Relaxed structures from a DFT study of an adlayer of atomic H on Al-terminated θ-CuAl2(001)

They can include metastable forms and reference structures, such as a clean host or a free molecule. Learned potentials proposed many of the starting structures, and made any amorphous part.

A slab (Al64Cu24H12), relaxed in rev-vdW-DF2 with the first 48 atoms held:
100
Lattice="12.0884 0 0 0 12.0884 0 0 0 22.5" pbc="T T F"
Al 3.979 0.957 6
Al 10.023 0.957 6
Al 0.957 2.065 6
Al 7.001 2.065 6
Al 5.088 3.979 6
Al 11.132 3.979 6
Al 2.065 5.088 6
Al 8.11 5.088 6
Al 3.979 7.001 6
Al 10.023 7.001 6
Al 0.957 8.11 6
Al 7.001 8.11 6
Al 5.088 10.023 6
Al 11.132 10.023 6
Al 2.065 11.132 6
Al 8.11 11.132 6
Cu 0 0 7.218
Cu 6.044 0 7.218
Cu 3.022 3.022 7.218
Cu 9.066 3.022 7.218
Cu 0 6.044 7.218
Cu 6.044 6.044 7.218
Cu 3.022 9.066 7.218
Cu 9.066 9.066 7.218
Al 2.065 0.957 8.435
Al 8.11 0.957 8.435
Al 5.088 2.065 8.435
Al 11.132 2.065 8.435
Al 0.957 3.979 8.435
Al 7.001 3.979 8.435
Al 3.979 5.088 8.435
Al 10.023 5.088 8.435
Al 2.065 7.001 8.435
Al 8.11 7.001 8.435
Al 5.088 8.11 8.435
Al 11.132 8.11 8.435
Al 0.957 10.023 8.435
Al 7.001 10.023 8.435
Al 3.979 11.132 8.435
Al 10.023 11.132 8.435
Cu 0 0 9.653
Cu 6.044 0 9.653
Cu 3.022 3.022 9.653
Cu 9.066 3.022 9.653
Cu 0 6.044 9.653
Cu 6.044 6.044 9.653
Cu 3.022 9.066 9.653
Cu 9.066 9.066 9.653
Al 9.939 0.908 10.747
Al 0.952 2.097 10.738
Al 6.982 2.085 10.738
Al 5.118 3.954 10.732
Al 11.182 3.962 10.737
Al 3.933 6.922 10.745
Al 9.96 6.938 10.735
Al 6.941 8.204 10.714
Al 3.985 0.937 10.83
Al 0.956 8.145 10.764
Al 11.174 10.01 10.753
Al 2.053 5.038 10.901
Al 8.066 5.035 10.919
Al 5.046 10.098 10.89
Al 2.074 11.116 10.879
Al 8.045 11.116 10.909
Cu 3.026 3.045 12.129
Cu 9.087 3.067 12.128
Cu 6.099 6.043 12.112
Cu 9.061 9.143 12.135
Cu 0.048 12.071 12.13
Cu 0.084 6.027 12.157
Cu 3.034 9.131 12.17
Cu 6.034 12.072 12.169
Al 11.25 2.159 12.84
Al 11.228 8.201 12.841
Al 2.176 0.935 12.905
Al 2.21 6.999 12.949
Al 8.149 7.071 12.947
Al 5.199 8.164 12.859
Al 10.016 11.267 12.939
Al 5.253 2.223 13.012
Al 10.09 5.131 12.975
Al 7.948 1.188 13.126
Al 4.228 4.925 13.129
Al 7.108 4.076 13.504
Al 1.212 4.164 13.502
Al 1.162 10.222 13.473
Al 7.217 10.24 13.516
Al 4.196 10.978 13.487
H 9.083 0.188 14.034
H 12.077 2.97 14.05
H 3.208 6.045 14.038
H 9.179 6.172 14.038
H 6.116 8.933 14.032
H 12.042 9.024 14.048
H 3.076 0.153 14.075
H 1.576 4.501 15.028
H 7.54 4.524 14.986
H 1.512 10.597 14.994
H 4.623 10.598 14.985
H 7.618 10.591 15.027

A slab (Al64Cu24H12), relaxed in rev-vdW-DF2 with the first 48 atoms held:
100
Lattice="12.0884 0 0 0 12.0884 0 0 0 22.5" pbc="T T F"
Al 3.979 0.957 6
Al 10.023 0.957 6
Al 0.957 2.065 6
Al 7.001 2.065 6
Al 5.088 3.979 6
Al 11.132 3.979 6
Al 2.065 5.088 6
Al 8.11 5.088 6
Al 3.979 7.001 6
Al 10.023 7.001 6
Al 0.957 8.11 6
Al 7.001 8.11 6
Al 5.088 10.023 6
Al 11.132 10.023 6
Al 2.065 11.132 6
Al 8.11 11.132 6
Cu 0 0 7.218
Cu 6.044 0 7.218
Cu 3.022 3.022 7.218
Cu 9.066 3.022 7.218
Cu 0 6.044 7.218
Cu 6.044 6.044 7.218
Cu 3.022 9.066 7.218
Cu 9.066 9.066 7.218
Al 2.065 0.957 8.435
Al 8.11 0.957 8.435
Al 5.088 2.065 8.435
Al 11.132 2.065 8.435
Al 0.957 3.979 8.435
Al 7.001 3.979 8.435
Al 3.979 5.088 8.435
Al 10.023 5.088 8.435
Al 2.065 7.001 8.435
Al 8.11 7.001 8.435
Al 5.088 8.11 8.435
Al 11.132 8.11 8.435
Al 0.957 10.023 8.435
Al 7.001 10.023 8.435
Al 3.979 11.132 8.435
Al 10.023 11.132 8.435
Cu 0 0 9.653
Cu 6.044 0 9.653
Cu 3.022 3.022 9.653
Cu 9.066 3.022 9.653
Cu 0 6.044 9.653
Cu 6.044 6.044 9.653
Cu 3.022 9.066 9.653
Cu 9.066 9.066 9.653
Al 3.939 0.9 10.744
Al 10.012 0.928 10.744
Al 0.897 2.138 10.733
Al 5.131 3.946 10.747
Al 3.894 6.937 10.731
Al 0.89 8.169 10.716
Al 6.947 8.175 10.735
Al 8.154 11.164 10.732
Al 6.996 2.099 10.78
Al 10.016 6.958 10.787
Al 2.067 11.119 10.811
Al 11.091 4.018 10.89
Al 2.001 5.041 10.903
Al 8.117 5.048 10.875
Al 5.055 10.081 10.892
Al 11.098 10.069 10.889
Cu 3.005 3.05 12.131
Cu 6.1 5.992 12.128
Cu 3.082 9.11 12.133
Cu 9.126 9.098 12.13
Cu 12.084 12.046 12.139
Cu 6.041 12.079 12.145
Cu 9.076 3.049 12.168
Cu 12.079 5.964 12.16
Al 2.156 0.889 12.86
Al 8.244 0.854 12.876
Al 5.17 2.149 12.866
Al 11.238 2.08 12.899
Al 3.985 5.161 12.936
Al 8.236 6.964 12.861
Al 5.137 8.06 12.925
Al 1.96 7.147 13.03
Al 11.227 8.082 13.049
Al 7.083 10.016 12.974
Al 0.971 9.919 13.065
Al 1.177 4.149 13.509
Al 7.219 4.154 13.467
Al 10.237 4.897 13.492
Al 10.319 10.853 13.541
Al 4.194 10.96 13.482
H 3.056 6.186 14.021
H 6.146 8.979 14.027
H 9.069 0.021 14.055
H 2.979 0.062 14.061
H 0.072 2.859 14.055
H 6.006 2.965 14.059
H 9.121 6.185 14.051
H 1.584 4.52 15.014
H 7.57 4.538 14.985
H 10.656 4.532 14.995
H 4.549 10.58 15
H 10.58 10.566 15.098

A slab (Al64Cu24H12), relaxed in rev-vdW-DF2 with the first 48 atoms held:
100
Lattice="12.0884 0 0 0 12.0884 0 0 0 22.5" pbc="T T F"
Al 3.979 0.957 6
Al 10.023 0.957 6
Al 0.957 2.065 6
Al 7.001 2.065 6
Al 5.088 3.979 6
Al 11.132 3.979 6
Al 2.065 5.088 6
Al 8.11 5.088 6
Al 3.979 7.001 6
Al 10.023 7.001 6
Al 0.957 8.11 6
Al 7.001 8.11 6
Al 5.088 10.023 6
Al 11.132 10.023 6
Al 2.065 11.132 6
Al 8.11 11.132 6
Cu 0 0 7.218
Cu 6.044 0 7.218
Cu 3.022 3.022 7.218
Cu 9.066 3.022 7.218
Cu 0 6.044 7.218
Cu 6.044 6.044 7.218
Cu 3.022 9.066 7.218
Cu 9.066 9.066 7.218
Al 2.065 0.957 8.435
Al 8.11 0.957 8.435
Al 5.088 2.065 8.435
Al 11.132 2.065 8.435
Al 0.957 3.979 8.435
Al 7.001 3.979 8.435
Al 3.979 5.088 8.435
Al 10.023 5.088 8.435
Al 2.065 7.001 8.435
Al 8.11 7.001 8.435
Al 5.088 8.11 8.435
Al 11.132 8.11 8.435
Al 0.957 10.023 8.435
Al 7.001 10.023 8.435
Al 3.979 11.132 8.435
Al 10.023 11.132 8.435
Cu 0 0 9.653
Cu 6.044 0 9.653
Cu 3.022 3.022 9.653
Cu 9.066 3.022 9.653
Cu 0 6.044 9.653
Cu 6.044 6.044 9.653
Cu 3.022 9.066 9.653
Cu 9.066 9.066 9.653
Al 9.963 0.889 10.724
Al 6.949 2.151 10.745
Al 6.97 8.147 10.73
Al 0.905 8.18 10.738
Al 2.102 11.158 10.739
Al 3.968 0.93 10.759
Al 0.949 2.106 10.817
Al 9.96 6.936 10.771
Al 3.999 6.969 10.819
Al 5.112 10.023 10.793
Al 5.052 4.032 10.902
Al 11.119 4.013 10.876
Al 2.063 5.053 10.874
Al 8.075 5.063 10.907
Al 11.103 10.083 10.899
Al 8.085 11.072 10.909
Cu 9.065 3.093 12.14
Cu 0.015 5.998 12.144
Cu 3.077 9.049 12.086
Cu -0.001 12.078 12.127
Cu 6.098 12.062 12.114
Cu 3.028 3.049 12.165
Cu 6.041 6.007 12.16
Cu 9.116 9.128 12.156
Al 8.224 0.933 12.886
Al 5.153 2.049 12.935
Al 11.2 2.106 12.882
Al 2.171 6.951 12.873
Al 11.217 8.1 12.945
Al 2.191 0.859 13.04
Al 8.088 7.099 12.987
Al 5.29 8.26 13.011
Al 1.149 10.125 13.071
Al 4.05 11.093 13.136
Al 1.161 4.131 13.469
Al 7.209 4.158 13.491
Al 4.189 4.91 13.495
Al 10.213 4.969 13.459
Al 7.122 10.098 13.482
Al 10.249 10.986 13.511
H 0.038 2.871 14.049
H 6.103 2.864 14.046
H 9.081 6.236 14.033
H 0.158 9.03 14.03
H 9.15 0.183 14.062
H 3.092 6.203 14.052
H 1.589 4.524 14.962
H 4.624 4.544 14.992
H 7.639 4.515 14.992
H 10.645 4.582 14.953
H 7.564 10.551 14.96
H 10.674 10.612 15.01

A slab (Al64Cu24H12), relaxed in rev-vdW-DF2 with the first 48 atoms held:
100
Lattice="12.0884 0 0 0 12.0884 0 0 0 22.5" pbc="T T F"
Al 3.979 0.957 6
Al 10.023 0.957 6
Al 0.957 2.065 6
Al 7.001 2.065 6
Al 5.088 3.979 6
Al 11.132 3.979 6
Al 2.065 5.088 6
Al 8.11 5.088 6
Al 3.979 7.001 6
Al 10.023 7.001 6
Al 0.957 8.11 6
Al 7.001 8.11 6
Al 5.088 10.023 6
Al 11.132 10.023 6
Al 2.065 11.132 6
Al 8.11 11.132 6
Cu 0 0 7.218
Cu 6.044 0 7.218
Cu 3.022 3.022 7.218
Cu 9.066 3.022 7.218
Cu 0 6.044 7.218
Cu 6.044 6.044 7.218
Cu 3.022 9.066 7.218
Cu 9.066 9.066 7.218
Al 2.065 0.957 8.435
Al 8.11 0.957 8.435
Al 5.088 2.065 8.435
Al 11.132 2.065 8.435
Al 0.957 3.979 8.435
Al 7.001 3.979 8.435
Al 3.979 5.088 8.435
Al 10.023 5.088 8.435
Al 2.065 7.001 8.435
Al 8.11 7.001 8.435
Al 5.088 8.11 8.435
Al 11.132 8.11 8.435
Al 0.957 10.023 8.435
Al 7.001 10.023 8.435
Al 3.979 11.132 8.435
Al 10.023 11.132 8.435
Cu 0 0 9.653
Cu 6.044 0 9.653
Cu 3.022 3.022 9.653
Cu 9.066 3.022 9.653
Cu 0 6.044 9.653
Cu 6.044 6.044 9.653
Cu 3.022 9.066 9.653
Cu 9.066 9.066 9.653
Al 9.951 0.916 10.734
Al 0.902 2.133 10.732
Al 5.176 3.916 10.705
Al 3.925 6.942 10.748
Al 9.953 6.933 10.721
Al 5.151 9.989 10.73
Al 3.928 0.899 10.752
Al 11.114 4.006 10.821
Al 0.924 8.149 10.758
Al 7.028 8.117 10.8
Al 11.164 10.002 10.766
Al 7.071 2.031 10.887
Al 8.072 5.038 10.901
Al 2.024 5.053 10.891
Al 2.026 11.094 10.891
Al 8.068 11.119 10.879
Cu 2.994 3.071 12.128
Cu 0.046 6.024 12.142
Cu 6.102 6.057 12.124
Cu 3.009 9.113 12.141
Cu 9.039 9.141 12.129
Cu 0.036 12.077 12.128
Cu 6.122 0.029 12.173
Cu 9.038 3.043 12.173
Al 5.187 8.217 12.845
Al 11.201 2.146 12.866
Al 5.153 2.206 12.857
Al 4.068 5.113 12.945
Al 11.144 8.142 12.891
Al 9.991 11.276 12.889
Al 2.091 1.016 12.957
Al 2.099 7.058 12.975
Al 4.062 11.166 12.964
Al 10.036 5.193 13.083
Al 8.229 7.036 13.065
Al 7.946 1.237 13.512
Al 1.152 4.172 13.487
Al 1.125 10.203 13.466
Al 7.199 10.251 13.488
Al 7.262 4.306 13.555
H 3.107 0.083 14.035
H 5.945 3.114 14.01
H 3.129 6.121 14.032
H 11.996 9.007 14.048
H 9.198 0.077 14.056
H 12.037 2.967 14.065
H 6.008 9.022 14.06
H 7.57 1.6 15.025
H 1.526 4.532 15.005
H 1.487 10.576 14.985
H 7.576 10.58 15.011
H 7.501 4.624 15.107

A slab (Al64Cu24H16), relaxed in rev-vdW-DF2 with the first 48 atoms held:
104
Lattice="12.0884 0 0 0 12.0884 0 0 0 22.5" pbc="T T F"
Al 3.979 0.957 6
Al 10.023 0.957 6
Al 0.957 2.065 6
Al 7.001 2.065 6
Al 5.088 3.979 6
Al 11.132 3.979 6
Al 2.065 5.088 6
Al 8.11 5.088 6
Al 3.979 7.001 6
Al 10.023 7.001 6
Al 0.957 8.11 6
Al 7.001 8.11 6
Al 5.088 10.023 6
Al 11.132 10.023 6
Al 2.065 11.132 6
Al 8.11 11.132 6
Cu 0 0 7.218
Cu 6.044 0 7.218
Cu 3.022 3.022 7.218
Cu 9.066 3.022 7.218
Cu 0 6.044 7.218
Cu 6.044 6.044 7.218
Cu 3.022 9.066 7.218
Cu 9.066 9.066 7.218
Al 2.065 0.957 8.435
Al 8.11 0.957 8.435
Al 5.088 2.065 8.435
Al 11.132 2.065 8.435
Al 0.957 3.979 8.435
Al 7.001 3.979 8.435
Al 3.979 5.088 8.435
Al 10.023 5.088 8.435
Al 2.065 7.001 8.435
Al 8.11 7.001 8.435
Al 5.088 8.11 8.435
Al 11.132 8.11 8.435
Al 0.957 10.023 8.435
Al 7.001 10.023 8.435
Al 3.979 11.132 8.435
Al 10.023 11.132 8.435
Cu 0 0 9.653
Cu 6.044 0 9.653
Cu 3.022 3.022 9.653
Cu 9.066 3.022 9.653
Cu 0 6.044 9.653
Cu 6.044 6.044 9.653
Cu 3.022 9.066 9.653
Cu 9.066 9.066 9.653
Al 3.927 0.881 10.727
Al 9.971 0.881 10.727
Al 0.905 2.14 10.729
Al 6.95 2.14 10.729
Al 3.927 6.925 10.727
Al 9.971 6.925 10.727
Al 0.906 8.185 10.729
Al 6.95 8.184 10.729
Al 5.059 4.026 10.884
Al 11.104 4.026 10.884
Al 2.037 5.038 10.884
Al 8.081 5.038 10.884
Al 5.06 10.07 10.884
Al 11.103 10.07 10.884
Al 2.037 11.083 10.884
Al 8.081 11.083 10.884
Cu 3.045 3.08 12.138
Cu 9.089 3.08 12.138
Cu 0.023 5.983 12.139
Cu 6.068 5.983 12.14
Cu 3.045 9.124 12.138
Cu 9.088 9.124 12.138
Cu 0.023 12.027 12.139
Cu 6.068 12.027 12.14
Al 2.169 0.947 12.87
Al 8.213 0.947 12.871
Al 5.188 2.071 12.871
Al 11.232 2.071 12.871
Al 2.169 6.991 12.87
Al 8.213 6.991 12.87
Al 5.188 8.115 12.871
Al 11.232 8.115 12.871
Al 1.186 4.128 13.477
Al 7.231 4.128 13.478
Al 4.212 4.932 13.481
Al 10.256 4.932 13.481
Al 1.186 10.173 13.477
Al 7.231 10.173 13.478
Al 4.212 10.975 13.481
Al 10.255 10.976 13.481
H 3.083 0.157 14.03
H 9.128 0.157 14.03
H 0.056 2.865 14.03
H 6.1 2.865 14.03
H 3.084 6.202 14.03
H 9.128 6.202 14.03
H 0.056 8.909 14.03
H 6.1 8.909 14.03
H 1.605 4.508 14.976
H 4.622 4.55 14.981
H 7.649 4.509 14.976
H 10.666 4.55 14.981
H 1.605 10.553 14.976
H 4.622 10.594 14.981
H 7.65 10.552 14.977
H 10.667 10.595 14.98

A slab (Al64Cu24H16), relaxed in rev-vdW-DF2 with the first 48 atoms held:
104
Lattice="12.0884 0 0 0 12.0884 0 0 0 22.5" pbc="T T F"
Al 3.979 0.957 6
Al 10.023 0.957 6
Al 0.957 2.065 6
Al 7.001 2.065 6
Al 5.088 3.979 6
Al 11.132 3.979 6
Al 2.065 5.088 6
Al 8.11 5.088 6
Al 3.979 7.001 6
Al 10.023 7.001 6
Al 0.957 8.11 6
Al 7.001 8.11 6
Al 5.088 10.023 6
Al 11.132 10.023 6
Al 2.065 11.132 6
Al 8.11 11.132 6
Cu 0 0 7.218
Cu 6.044 0 7.218
Cu 3.022 3.022 7.218
Cu 9.066 3.022 7.218
Cu 0 6.044 7.218
Cu 6.044 6.044 7.218
Cu 3.022 9.066 7.218
Cu 9.066 9.066 7.218
Al 2.065 0.957 8.435
Al 8.11 0.957 8.435
Al 5.088 2.065 8.435
Al 11.132 2.065 8.435
Al 0.957 3.979 8.435
Al 7.001 3.979 8.435
Al 3.979 5.088 8.435
Al 10.023 5.088 8.435
Al 2.065 7.001 8.435
Al 8.11 7.001 8.435
Al 5.088 8.11 8.435
Al 11.132 8.11 8.435
Al 0.957 10.023 8.435
Al 7.001 10.023 8.435
Al 3.979 11.132 8.435
Al 10.023 11.132 8.435
Cu 0 0 9.653
Cu 6.044 0 9.653
Cu 3.022 3.022 9.653
Cu 9.066 3.022 9.653
Cu 0 6.044 9.653
Cu 6.044 6.044 9.653
Cu 3.022 9.066 9.653
Cu 9.066 9.066 9.653
Al 3.93 0.876 10.721
Al 0.885 2.142 10.731
Al 5.199 3.891 10.71
Al 3.918 6.945 10.734
Al 9.969 6.931 10.716
Al 0.894 8.195 10.721
Al 6.951 8.205 10.715
Al 9.967 0.897 10.763
Al 7.109 1.988 10.92
Al 11.08 4.028 10.909
Al 2.011 5.045 10.886
Al 8.099 5.025 10.885
Al 5.063 10.105 10.901
Al 11.087 10.095 10.877
Al 2.034 11.082 10.88
Al 8.086 11.118 10.892
Cu 3.001 3.061 12.098
Cu 6.112 6.019 12.101
Cu 9.089 9.144 12.128
Cu 0.024 12.037 12.135
Cu 9.064 3.044 12.187
Cu 0.012 5.989 12.153
Cu 3.057 9.131 12.153
Cu 6.085 12.079 12.175
Al 5.232 8.16 12.849
Al 2.175 0.932 12.859
Al 5.122 2.15 12.859
Al 11.216 2.065 12.897
Al 4.048 5.119 12.92
Al 8.241 7.001 12.852
Al 2.084 7.07 12.941
Al 11.228 8.134 12.857
Al 7.922 1.196 13.51
Al 1.179 4.135 13.492
Al 7.184 4.199 13.488
Al 10.252 4.915 13.493
Al 1.2 10.187 13.483
Al 7.263 10.228 13.462
Al 4.235 10.978 13.496
Al 10.273 10.954 13.488
H 9.211 0.145 13.756
H 3.09 0.151 14.023
H 0.063 2.857 14.039
H 5.888 3.087 14.021
H 3.119 6.137 14.001
H 9.127 6.192 14.021
H 0.056 8.926 14.018
H 6.146 8.944 14.017
H 7.713 10.635 14.945
H 7.543 1.604 15.01
H 1.611 4.5 14.989
H 10.675 4.55 14.993
H 7.547 4.618 14.989
H 1.596 10.578 14.984
H 4.634 10.595 14.998
H 10.685 10.577 14.988

A slab (Al64Cu24H16), relaxed in rev-vdW-DF2 with the first 48 atoms held:
104
Lattice="12.0884 0 0 0 12.0884 0 0 0 22.5" pbc="T T F"
Al 3.979 0.957 6
Al 10.023 0.957 6
Al 0.957 2.065 6
Al 7.001 2.065 6
Al 5.088 3.979 6
Al 11.132 3.979 6
Al 2.065 5.088 6
Al 8.11 5.088 6
Al 3.979 7.001 6
Al 10.023 7.001 6
Al 0.957 8.11 6
Al 7.001 8.11 6
Al 5.088 10.023 6
Al 11.132 10.023 6
Al 2.065 11.132 6
Al 8.11 11.132 6
Cu 0 0 7.218
Cu 6.044 0 7.218
Cu 3.022 3.022 7.218
Cu 9.066 3.022 7.218
Cu 0 6.044 7.218
Cu 6.044 6.044 7.218
Cu 3.022 9.066 7.218
Cu 9.066 9.066 7.218
Al 2.065 0.957 8.435
Al 8.11 0.957 8.435
Al 5.088 2.065 8.435
Al 11.132 2.065 8.435
Al 0.957 3.979 8.435
Al 7.001 3.979 8.435
Al 3.979 5.088 8.435
Al 10.023 5.088 8.435
Al 2.065 7.001 8.435
Al 8.11 7.001 8.435
Al 5.088 8.11 8.435
Al 11.132 8.11 8.435
Al 0.957 10.023 8.435
Al 7.001 10.023 8.435
Al 3.979 11.132 8.435
Al 10.023 11.132 8.435
Cu 0 0 9.653
Cu 6.044 0 9.653
Cu 3.022 3.022 9.653
Cu 9.066 3.022 9.653
Cu 0 6.044 9.653
Cu 6.044 6.044 9.653
Cu 3.022 9.066 9.653
Cu 9.066 9.066 9.653
Al 3.92 0.882 10.729
Al 6.949 2.141 10.714
Al 3.923 6.918 10.726
Al 9.971 6.911 10.73
Al 0.947 8.138 10.746
Al 6.942 8.183 10.731
Al 11.181 10.002 10.729
Al 0.898 2.138 10.761
Al 10.088 1.02 10.894
Al 5.059 4.029 10.873
Al 11.115 4.009 10.9
Al 2.019 5.025 10.883
Al 8.085 5.019 10.899
Al 5.055 10.066 10.886
Al 2.034 11.089 10.898
Al 8.121 11.144 10.85
Cu 0.036 0.014 12.146
Cu 3.05 3.091 12.135
Cu 0.027 6.012 12.139
Cu 6.073 5.981 12.141
Cu 9.055 9.091 12.102
Cu 6.053 12.021 12.136
Cu 9.116 3.057 12.173
Cu 3.031 9.13 12.153
Al 11.223 8.179 12.841
Al 2.18 0.966 12.881
Al 8.081 1.003 12.938
Al 5.187 2.08 12.86
Al 2.187 6.987 12.883
Al 8.227 6.96 12.864
Al 5.183 8.114 12.865
Al 10.066 11.123 12.95
Al 10.948 1.861 13.516
Al 7.252 4.143 13.495
Al 1.207 4.191 13.497
Al 4.229 4.929 13.484
Al 10.287 4.916 13.451
Al 1.168 10.229 13.476
Al 7.218 10.168 13.483
Al 4.203 10.973 13.475
H 0.184 2.879 13.717
H 9.062 0.012 13.986
H 3.075 0.148 14.036
H 6.101 2.883 14.017
H 3.096 6.192 14.039
H 9.161 6.174 14.021
H 6.091 8.894 14.029
H 12.045 9.024 14.033
H 10.743 4.471 14.923
H 10.624 1.481 15.034
H 1.621 4.547 15
H 4.632 4.548 14.986
H 7.652 4.517 14.998
H 7.617 10.513 14.994
H 1.532 10.591 14.994
H 4.637 10.597 14.97

A slab (Al64Cu24H16), relaxed in rev-vdW-DF2 with the first 48 atoms held:
104
Lattice="12.0884 0 0 0 12.0884 0 0 0 22.5" pbc="T T F"
Al 3.979 0.957 6
Al 10.023 0.957 6
Al 0.957 2.065 6
Al 7.001 2.065 6
Al 5.088 3.979 6
Al 11.132 3.979 6
Al 2.065 5.088 6
Al 8.11 5.088 6
Al 3.979 7.001 6
Al 10.023 7.001 6
Al 0.957 8.11 6
Al 7.001 8.11 6
Al 5.088 10.023 6
Al 11.132 10.023 6
Al 2.065 11.132 6
Al 8.11 11.132 6
Cu 0 0 7.218
Cu 6.044 0 7.218
Cu 3.022 3.022 7.218
Cu 9.066 3.022 7.218
Cu 0 6.044 7.218
Cu 6.044 6.044 7.218
Cu 3.022 9.066 7.218
Cu 9.066 9.066 7.218
Al 2.065 0.957 8.435
Al 8.11 0.957 8.435
Al 5.088 2.065 8.435
Al 11.132 2.065 8.435
Al 0.957 3.979 8.435
Al 7.001 3.979 8.435
Al 3.979 5.088 8.435
Al 10.023 5.088 8.435
Al 2.065 7.001 8.435
Al 8.11 7.001 8.435
Al 5.088 8.11 8.435
Al 11.132 8.11 8.435
Al 0.957 10.023 8.435
Al 7.001 10.023 8.435
Al 3.979 11.132 8.435
Al 10.023 11.132 8.435
Cu 0 0 9.653
Cu 6.044 0 9.653
Cu 3.022 3.022 9.653
Cu 9.066 3.022 9.653
Cu 0 6.044 9.653
Cu 6.044 6.044 9.653
Cu 3.022 9.066 9.653
Cu 9.066 9.066 9.653
Al 9.945 0.896 10.733
Al 0.91 2.15 10.703
Al 6.936 2.13 10.75
Al 3.927 6.916 10.724
Al 9.969 6.914 10.729
Al 6.934 8.184 10.716
Al 11.18 9.988 10.741
Al 0.953 8.138 10.761
Al 2.11 11.138 10.845
Al 4.04 0.994 10.889
Al 5.069 4.001 10.894
Al 11.104 4.039 10.879
Al 2.043 5.022 10.901
Al 8.068 5.021 10.88
Al 5.05 10.091 10.892
Al 8.035 11.086 10.91
Cu 9.101 3.082 12.145
Cu 6.07 5.987 12.126
Cu 3.032 9.12 12.141
Cu 9.06 9.103 12.113
Cu 0.049 12.029 12.101
Cu 3.075 3.056 12.163
Cu 0.038 6 12.152
Cu 6.032 12.077 12.18
Al 11.268 2.094 12.839
Al 11.219 8.161 12.848
Al 2.117 0.942 12.868
Al 2.201 6.971 12.891
Al 8.22 6.976 12.854
Al 5.188 8.121 12.86
Al 10.057 11.182 12.941
Al 8.088 1.056 12.975
Al 4.9 1.845 13.5
Al 1.216 4.146 13.496
Al 7.259 4.186 13.495
Al 4.247 4.901 13.459
Al 10.277 4.935 13.481
Al 1.164 10.193 13.458
Al 7.22 10.195 13.504
Al 4.185 10.935 13.492
H 6.204 2.896 13.732
H 2.968 0.032 13.989
H 9.142 0.119 14.019
H 0.078 2.869 14.019
H 3.122 6.164 14.036
H 9.142 6.199 14.017
H 6.12 8.893 14.018
H 12.034 8.998 14.039
H 4.699 4.485 14.94
H 4.567 1.468 15.018
H 1.623 4.503 15.001
H 10.684 4.545 14.979
H 7.668 4.556 14.995
H 1.493 10.548 14.987
H 4.612 10.519 14.976
H 7.635 10.557 15.007

A slab (Al64Cu24H20), relaxed in rev-vdW-DF2 with the first 48 atoms held:
108
Lattice="12.0884 0 0 0 12.0884 0 0 0 22.5" pbc="T T F"
Al 3.979 0.957 6
Al 10.023 0.957 6
Al 0.957 2.065 6
Al 7.001 2.065 6
Al 5.088 3.979 6
Al 11.132 3.979 6
Al 2.065 5.088 6
Al 8.11 5.088 6
Al 3.979 7.001 6
Al 10.023 7.001 6
Al 0.957 8.11 6
Al 7.001 8.11 6
Al 5.088 10.023 6
Al 11.132 10.023 6
Al 2.065 11.132 6
Al 8.11 11.132 6
Cu 0 0 7.218
Cu 6.044 0 7.218
Cu 3.022 3.022 7.218
Cu 9.066 3.022 7.218
Cu 0 6.044 7.218
Cu 6.044 6.044 7.218
Cu 3.022 9.066 7.218
Cu 9.066 9.066 7.218
Al 2.065 0.957 8.435
Al 8.11 0.957 8.435
Al 5.088 2.065 8.435
Al 11.132 2.065 8.435
Al 0.957 3.979 8.435
Al 7.001 3.979 8.435
Al 3.979 5.088 8.435
Al 10.023 5.088 8.435
Al 2.065 7.001 8.435
Al 8.11 7.001 8.435
Al 5.088 8.11 8.435
Al 11.132 8.11 8.435
Al 0.957 10.023 8.435
Al 7.001 10.023 8.435
Al 3.979 11.132 8.435
Al 10.023 11.132 8.435
Cu 0 0 9.653
Cu 6.044 0 9.653
Cu 3.022 3.022 9.653
Cu 9.066 3.022 9.653
Cu 0 6.044 9.653
Cu 6.044 6.044 9.653
Cu 3.022 9.066 9.653
Cu 9.066 9.066 9.653
Al 3.909 6.909 10.722
Al 9.96 6.913 10.713
Al 0.876 8.193 10.691
Al 6.903 8.242 10.719
Al 3.963 0.943 10.821
Al 10.085 1.01 10.89
Al 0.991 2.023 10.888
Al 7.043 2.061 10.888
Al 5.087 3.983 10.868
Al 11.127 3.953 10.881
Al 2.001 4.993 10.88
Al 8.059 5.003 10.887
Al 11.075 10.131 10.889
Al 2.04 11.119 10.895
Al 8.129 11.175 10.853
Al 4.96 10.194 10.979
Cu 6.104 0.045 12.137
Cu 3.01 3.047 12.145
Cu 6.042 6.029 12.126
Cu 12.086 5.979 12.113
Cu 2.98 9.054 12.062
Cu 9.085 9.131 12.104
Cu 9.081 3.034 12.172
Cu 0.029 12.074 12.179
Al 8.214 7 12.834
Al 11.246 8.139 12.838
Al 2.128 6.982 12.862
Al 5.147 8.201 12.868
Al 4.984 2.074 13.144
Al 1.888 1.174 13.442
Al 4.204 4.947 13.45
Al 10.262 4.897 13.447
Al 7.253 10.212 13.4
Al 7.917 1.223 13.498
Al 10.887 1.801 13.474
Al 1.172 4.199 13.514
Al 7.243 4.252 13.497
Al 1.295 10.203 13.487
Al 10.291 10.889 13.54
H 3.005 11.915 13.512
H 9.092 12.085 13.532
H 0.048 2.944 13.645
H 6.136 2.999 13.903
H 3.059 6.187 14.004
H 9.153 6.198 13.975
H 0.054 8.978 13.975
H 6.089 8.985 14.011
Al 4.597 11.69 14.037
H 4.582 1.263 14.624
H 4.602 4.529 14.946
H 10.709 4.512 14.937
H 7.659 10.628 14.895
H 7.506 1.444 15.024
H 10.502 1.419 14.977
H 1.636 1.528 14.979
H 1.578 4.574 15.009
H 7.65 4.622 14.996
H 1.632 10.543 15.011
H 10.608 10.534 15.058
H 4.711 10.725 15.287
